Relaxed structures: C2/m Ni3Sn4(20-1) on Im-3m Fe(110)

1 cell of Ni3Sn4(20-1) on 5 of Fe(110), with [010] along [1-10]; the film is strained by +3.8% and −0.1% in the plane and −0.9% along its normal. The learned potential PET-MAD placed the film on the substrate, for up to three pairs of terminations. DFT then relaxed up to 6 Å on each side of the interface, with the rest of the substrate held and the rest of the film rigid, and the same atoms of each slab alone.

The interface (30 Fe, 9 Ni and 12 Sn atoms), relaxed in r2SCAN+rVV10:
51
Lattice="-3.2966 2.3311 0 -5.7691 -4.6621 0 0 0 38.4" pbc="T T F"
Fe -4.945 -3.497 7.526
Fe -5.769 -1.166 7.526
Fe -3.297 -1.166 7.526
Fe -4.121 1.165 7.526
Fe -1.648 1.165 7.526
Fe -6.593 -2.331 9.545
Fe -4.121 -2.331 9.545
Fe -4.945 0 9.545
Fe -2.473 0 9.545
Fe 0 0 9.545
Fe -4.945 -3.497 11.563
Fe -5.769 -1.166 11.563
Fe -3.297 -1.166 11.563
Fe -4.121 1.165 11.563
Fe -1.648 1.165 11.563
Fe -6.596 -2.335 13.579
Fe -4.122 -2.331 13.584
Fe -4.946 0.001 13.578
Fe -2.47 0.004 13.58
Fe -3.298 2.329 13.58
Fe -7.411 -3.486 15.614
Fe -4.956 -3.512 15.585
Fe -5.771 -1.166 15.598
Fe -3.288 -1.149 15.579
Fe -4.119 1.168 15.607
Fe -4.151 -2.366 17.468
Fe -5.764 -4.654 17.637
Fe -4.95 -0.006 17.638
Fe -2.439 0.048 17.586
Fe -6.581 -2.31 17.734
Ni -4.917 -3.458 19.543
Sn -3.357 -1.253 19.609
Ni -4.1 1.19 19.754
Sn -7.346 -3.4 20.288
Ni -5.781 -1.181 20.303
Sn -4.471 -2.827 21.993
Sn -4.7 0.355 22.188
Sn -1.779 0.997 23.454
Ni -3.386 -1.276 23.848
Ni -5.018 -3.579 24.258
Ni -4.177 1.094 24.661
Sn -5.801 -1.187 24.986
Sn -2.841 -0.506 26.3
Sn -5.593 -4.393 26.534
Sn -5.931 -1.371 28.028
Ni -1.777 1.004 28.126
Ni -3.375 -1.255 28.648
Ni -5.059 -3.635 28.945
Sn -4.152 1.147 29.324
Sn -7.057 -2.958 30.718
Sn -4.028 -2.178 30.91

The strained slab of C2/m Ni3Sn4(20-1) alone (9 Ni and 12 Sn atoms), relaxed in r2SCAN+rVV10:
21
Lattice="-3.2966 2.3311 0 -5.7691 -4.6621 0 0 0 25.6" pbc="T T F"
Sn -3.462 -1.386 7.006
Ni -4.964 -3.511 7.428
Ni -4.215 1.058 7.589
Sn -7.409 -3.466 7.812
Ni -5.75 -1.137 8.079
Sn -4.453 -2.815 9.722
Sn -4.719 0.33 9.935
Sn -1.791 0.968 11.127
Ni -3.408 -1.314 11.61
Ni -5.027 -3.601 11.981
Ni -4.186 1.073 12.384
Sn -5.81 -1.209 12.709
Sn -2.85 -0.528 14.023
Sn -5.602 -4.414 14.257
Sn -5.94 -1.393 15.751
Ni -1.786 0.982 15.849
Ni -3.384 -1.276 16.371
Ni -5.068 -3.656 16.668
Sn -4.162 1.125 17.047
Sn -7.066 -2.98 18.441
Sn -4.037 -2.199 18.633

The interface (30 Fe, 9 Ni and 12 Sn atoms), relaxed in r2SCAN+rVV10:
51
Lattice="-3.2966 2.3311 0 -5.7691 -4.6621 0 0 0 38.4" pbc="T T F"
Fe -4.945 -3.497 7.283
Fe -5.769 -1.166 7.283
Fe -3.297 -1.166 7.283
Fe -4.121 1.165 7.283
Fe -1.648 1.165 7.283
Fe -6.593 -2.331 9.302
Fe -4.121 -2.331 9.302
Fe -4.945 0 9.302
Fe -2.473 0 9.302
Fe 0 0 9.302
Fe -4.945 -3.497 11.321
Fe -5.769 -1.166 11.321
Fe -3.297 -1.166 11.321
Fe -4.121 1.165 11.321
Fe -1.648 1.165 11.321
Fe -9.062 -2.332 13.338
Fe -6.596 -2.336 13.338
Fe -4.126 -2.336 13.338
Fe -4.941 0 13.335
Fe -2.464 0.003 13.337
Fe -5.782 -1.168 15.346
Fe -3.29 -1.164 15.321
Fe -7.403 -3.491 15.371
Fe -4.961 -3.514 15.366
Fe -4.104 1.172 15.361
Fe -4.157 -2.31 17.277
Fe -4.921 0.003 17.348
Fe -2.45 0.005 17.327
Fe -6.607 -2.36 17.44
Fe -9.055 -2.327 17.492
Sn -6.333 -0.604 19.503
Sn -3.462 0.436 19.67
Sn -6.244 -3.649 20.717
Ni -2.172 -1.321 21.341
Ni -7.048 -1.299 21.739
Ni -2.864 1.147 22.07
Sn -4.531 -1.217 22.424
Sn -1.543 -0.474 23.733
Sn -7.621 -2.07 24.037
Sn -4.633 -1.339 25.332
Ni -6.257 -3.621 25.652
Ni -2.119 -1.282 26.061
Ni -7.047 -1.271 26.465
Sn -2.904 1.109 26.881
Sn -5.724 -2.892 28.11
Sn -2.696 -2.097 28.297
Ni -4.664 -1.382 29.948
Sn -3.009 0.955 30.011
Ni -6.218 -3.583 30.462
Ni -2.148 -1.323 30.555
Sn -6.952 -1.122 31.08

The strained slab of C2/m Ni3Sn4(20-1) alone (9 Ni and 12 Sn atoms), relaxed in r2SCAN+rVV10:
21
Lattice="-3.2966 2.3311 0 -5.7691 -4.6621 0 0 0 25.6" pbc="T T F"
Sn -6.407 -0.427 6.906
Sn -3.321 0.378 7.075
Sn -6.271 -3.725 8.468
Ni -2.063 -1.281 8.869
Ni -7.053 -1.328 9.219
Ni -2.858 1.101 9.715
Sn -4.469 -1.18 9.773
Sn -1.538 -0.522 11.317
Sn -7.586 -2.072 11.577
Sn -4.629 -1.378 12.881
Ni -6.253 -3.66 13.201
Ni -2.114 -1.321 13.61
Ni -7.042 -1.31 14.014
Sn -2.9 1.07 14.43
Sn -5.72 -2.931 15.659
Sn -2.691 -2.136 15.847
Ni -4.66 -1.422 17.497
Sn -3.005 0.916 17.56
Ni -6.214 -3.622 18.012
Ni -2.144 -1.362 18.104
Sn -6.948 -1.161 18.629
